Relaxed surfaces of AsTeSe (C2/m)

Miller indices refer to the conventional cell with roughly a = 12.0 Å, b = 4.0 Å, c = 8.5 Å, beta = 112.4°. A slab's termination, or an adsorbate's site, needn't be the most stable one. Unless it was free, the lattice is the bulk crystal's, which may come from another functional.

A (20-1) slab with C added as an adsorbate (8 As, 1 C, 8 Se and 8 Te atoms), relaxed in RPBE with the first 12 atoms held:
25
Lattice="7.9861 0 0 1.9965 8.3415 0 0 0 22.3989" pbc="T T F"
Se 3.995 4.034 4.486
Se 7.988 4.034 4.486
Te 1.997 0.938 5.087
Te 5.99 0.938 5.087
As 1.997 5.622 5.723
As 5.99 5.622 5.723
As 3.993 2.6 6.396
As 7.986 2.6 6.396
Te 3.993 7.28 7.036
Te 7.986 7.28 7.036
Se 1.995 4.184 7.631
Se 5.988 4.184 7.631
Se 1.673 1.968 12.076
Se 6.082 1.142 12.176
Te 5.917 6.467 12.289
Te 1.759 6.103 12.956
As 3.484 2.772 13.502
As 7.767 2.751 13.551
As 4.167 7.686 13.922
As 8.032 8.146 14.148
C 5.291 6.072 14.248
Te 1.769 4.287 15.056
Se 3.724 1.077 15.244
Se 7.768 1.146 15.38
Te 5.816 4.717 15.632

A (20-1) slab (8 As, 8 Se and 8 Te atoms), relaxed in RPBE with the first 12 atoms held:
24
Lattice="7.9861 0 0 1.9965 8.3415 0 0 0 22.3989" pbc="T T F"
Se 3.995 4.034 4.486
Se 7.988 4.034 4.486
Te 1.997 0.938 5.087
Te 5.99 0.938 5.087
As 1.997 5.622 5.723
As 5.99 5.622 5.723
As 3.993 2.6 6.396
As 7.986 2.6 6.396
Te 3.993 7.28 7.036
Te 7.986 7.28 7.036
Se 1.995 4.184 7.631
Se 5.988 4.184 7.631
Te 5.071 6.571 12.224
Se 5.825 3.035 12.343
Te 2.335 7.361 12.46
Se 1.491 2.683 12.887
As 6.11 1.033 13.756
As 8.084 4.613 13.885
As 4.204 3.866 13.978
As 0.502 1.46 14.725
Te 5.639 6.187 14.871
Te 1.871 6.316 14.949
Se 4.618 1.931 15.457
Se 7.933 3.518 16.041

A (20-1) slab with O added as an adsorbate (8 As, 1 O, 8 Se and 8 Te atoms), relaxed in RPBE with the first 12 atoms held:
25
Lattice="7.9861 0 0 1.9965 8.3415 0 0 0 22.3989" pbc="T T F"
Se 3.995 4.034 4.486
Se 7.988 4.034 4.486
Te 1.997 0.938 5.087
Te 5.99 0.938 5.087
As 1.997 5.622 5.723
As 5.99 5.622 5.723
As 3.993 2.6 6.396
As 7.986 2.6 6.396
Te 3.993 7.28 7.036
Te 7.986 7.28 7.036
Se 1.995 4.184 7.631
Se 5.988 4.184 7.631
Se 5.407 2.055 11.919
Te 9.576 7.34 12.17
Se 1.947 2.318 13.12
As 3.99 3.631 13.262
Te 5.634 7.098 13.289
As 5.809 0.357 13.572
As 8.104 4.317 14.501
Te 2.091 6.123 14.594
As 1.862 1.296 15.383
Se 4.521 3.231 15.622
Te 6.095 5.761 15.673
O 3.555 1.496 15.844
Se 8.702 3.216 16.549

A (20-1) slab with O added as an adsorbate (8 As, 1 O, 8 Se and 8 Te atoms), relaxed in RPBE with the first 12 atoms held:
25
Lattice="7.9861 0 0 1.9965 8.3415 0 0 0 22.3989" pbc="T T F"
Se 3.995 4.034 4.486
Se 7.988 4.034 4.486
Te 1.997 0.938 5.087
Te 5.99 0.938 5.087
As 1.997 5.622 5.723
As 5.99 5.622 5.723
As 3.993 2.6 6.396
As 7.986 2.6 6.396
Te 3.993 7.28 7.036
Te 7.986 7.28 7.036
Se 1.995 4.184 7.631
Se 5.988 4.184 7.631
Se 2.445 1.284 11.982
Se 6.222 1.892 11.979
Te 6.326 6.648 12.752
As 4.285 2.755 13.225
Te 2.406 6.257 13.164
As 7.952 3.067 13.361
As 4.285 8.13 13.868
As 6.252 0.073 14.482
Te 6.208 4.681 14.717
Se 8.289 1.622 15.239
Se 4.406 1.514 15.349
Te 1.873 6.006 15.825
O 8.285 7.306 15.963

A (20-1) slab with O added as an adsorbate (8 As, 1 O, 8 Se and 8 Te atoms), relaxed in RPBE with the first 12 atoms held:
25
Lattice="7.9861 0 0 1.9965 8.3415 0 0 0 22.3989" pbc="T T F"
Se 3.995 4.034 4.486
Se 7.988 4.034 4.486
Te 1.997 0.938 5.087
Te 5.99 0.938 5.087
As 1.997 5.622 5.723
As 5.99 5.622 5.723
As 3.993 2.6 6.396
As 7.986 2.6 6.396
Te 3.993 7.28 7.036
Te 7.986 7.28 7.036
Se 1.995 4.184 7.631
Se 5.988 4.184 7.631
Se 6 2.382 11.971
Se 1.993 2.387 12.117
Te 2.033 7.538 12.502
Te 6.003 7.492 12.668
As 8.239 4.077 13.22
As 4.309 3.931 13.34
As 6.161 0.812 13.774
As 2.363 0.863 13.933
Te 2.05 5.68 14.56
Te 6.164 5.43 14.83
Se 4.038 2.389 15.166
Se 7.935 2.645 15.253
O 6.844 3.712 16.159

A (20-1) slab with CO added as an adsorbate (8 As, 1 C, 1 O, 8 Se and 8 Te atoms), relaxed in RPBE with the first 12 atoms held:
26
Lattice="7.9861 0 0 1.9965 8.3415 0 0 0 22.3989" pbc="T T F"
Se 3.995 4.034 4.486
Se 7.988 4.034 4.486
Te 1.997 0.938 5.087
Te 5.99 0.938 5.087
As 1.997 5.622 5.723
As 5.99 5.622 5.723
As 3.993 2.6 6.396
As 7.986 2.6 6.396
Te 3.993 7.28 7.036
Te 7.986 7.28 7.036
Se 1.995 4.184 7.631
Se 5.988 4.184 7.631
C 8.418 3.228 11.487
O 7.66 3.801 12.117
Se 2.051 1.199 15.263
Se 6.045 1.201 15.259
Te 2.02 6.447 15.848
Te 6.015 6.438 15.851
As 3.864 2.79 16.486
As 7.856 2.793 16.499
As 3.869 8.113 17.174
As 7.862 8.105 17.164
Te 2.027 4.462 17.808
Te 6.016 4.457 17.815
Se 4.042 1.361 18.395
Se 8.039 1.356 18.405

A (20-1) slab with CO added as an adsorbate (8 As, 1 C, 1 O, 8 Se and 8 Te atoms), relaxed in RPBE with the first 12 atoms held:
26
Lattice="7.9861 0 0 1.9965 8.3415 0 0 0 22.3989" pbc="T T F"
Se 3.995 4.034 4.486
Se 7.988 4.034 4.486
Te 1.997 0.938 5.087
Te 5.99 0.938 5.087
As 1.997 5.622 5.723
As 5.99 5.622 5.723
As 3.993 2.6 6.396
As 7.986 2.6 6.396
Te 3.993 7.28 7.036
Te 7.986 7.28 7.036
Se 1.995 4.184 7.631
Se 5.988 4.184 7.631
Se 2.1 2.13 11.987
Se 6.095 2.128 11.987
Te 2.078 7.373 12.582
Te 6.069 7.375 12.579
As 3.935 3.721 13.221
As 7.929 3.718 13.214
As 1.943 0.696 13.898
As 5.937 0.698 13.899
Te 2.077 5.384 14.538
Te 6.072 5.386 14.535
Se 4.098 2.288 15.13
Se 8.089 2.288 15.126
O 1.524 0.145 18.426
C 2.449 0.075 19.088

A (20-1) slab (6 As, 6 Se and 6 Te atoms), relaxed in r2SCAN+rVV10:
18
Lattice="3.993 0 0 1.9965 8.3415 0 0 0 27.4497" pbc="T T F"
Se 3.996 4.039 7.107
Te 2 1.058 7.715
As 1.998 5.683 8.204
As 3.995 2.663 9.024
Te 3.993 7.301 9.505
Se 1.998 4.314 10.133
Se 1.997 1.824 12.216
Te 1.998 7.212 12.848
As 3.992 3.492 13.291
As 1.997 0.463 14.159
Te 1.995 5.085 14.602
Se 3.993 2.131 15.234
Se 1.995 7.982 17.317
Te 3.993 4.996 17.944
As 1.994 1.292 18.426
As 1.995 6.613 19.246
Te 3.99 2.896 19.735
Se 3.99 8.257 20.343
